Relaxed point defects in Zr3Zn3O (Fd-3m)

Each is one defect in a periodic cell, named by the atoms that it adds and removes. Nearby atoms may have rearranged, and its site needn't be the most stable one. Unless it was free, the lattice is the bulk crystal's, which may come from another functional.

One interstitial He atom (HeO4Zn12Zr12), relaxed in r2SCAN with the lattice free:
29
Lattice="6.0998 0.005 -6.0842 -6.0826 -6.0846 0.0222 0.0078 6.099 -6.0813" pbc="T T T"
Zr 4.581 4.649 -9.956
Zn 0.536 0.569 -9.666
Zn 2.534 2.543 -9.654
O 0.026 -2.991 -9.128
O -3.051 0.023 -9.064
Zn 3.064 0.039 -9.082
Zr 4.572 2.459 -7.704
Zr 0.716 -1.478 -7.585
Zr -1.504 0.753 -7.582
Zr 2.367 4.579 -7.605
Zr 1.549 1.529 -6.875
Zn 3.53 -0.632 -6.612
Zn -0.506 3.531 -6.631
O -3.013 -3.028 -6.055
Zn -5.817 -0.236 -6.062
O 0.004 0.035 -6.069
Zn -2.963 3.016 -6.068
He -1.301 -4.69 -6.027
Zn 0.696 -3.47 -5.526
Zn -3.499 0.551 -5.507
Zr -1.495 -1.507 -5.26
Zr 1.514 -0.692 -4.551
Zr -0.703 1.542 -4.554
Zr -4.545 -2.319 -4.53
Zr -2.453 -4.536 -4.429
Zn -0.005 -3.03 -3.062
Zn -2.506 -2.489 -2.481
Zn -0.534 -0.496 -2.475
Zr -4.613 -4.542 -2.172
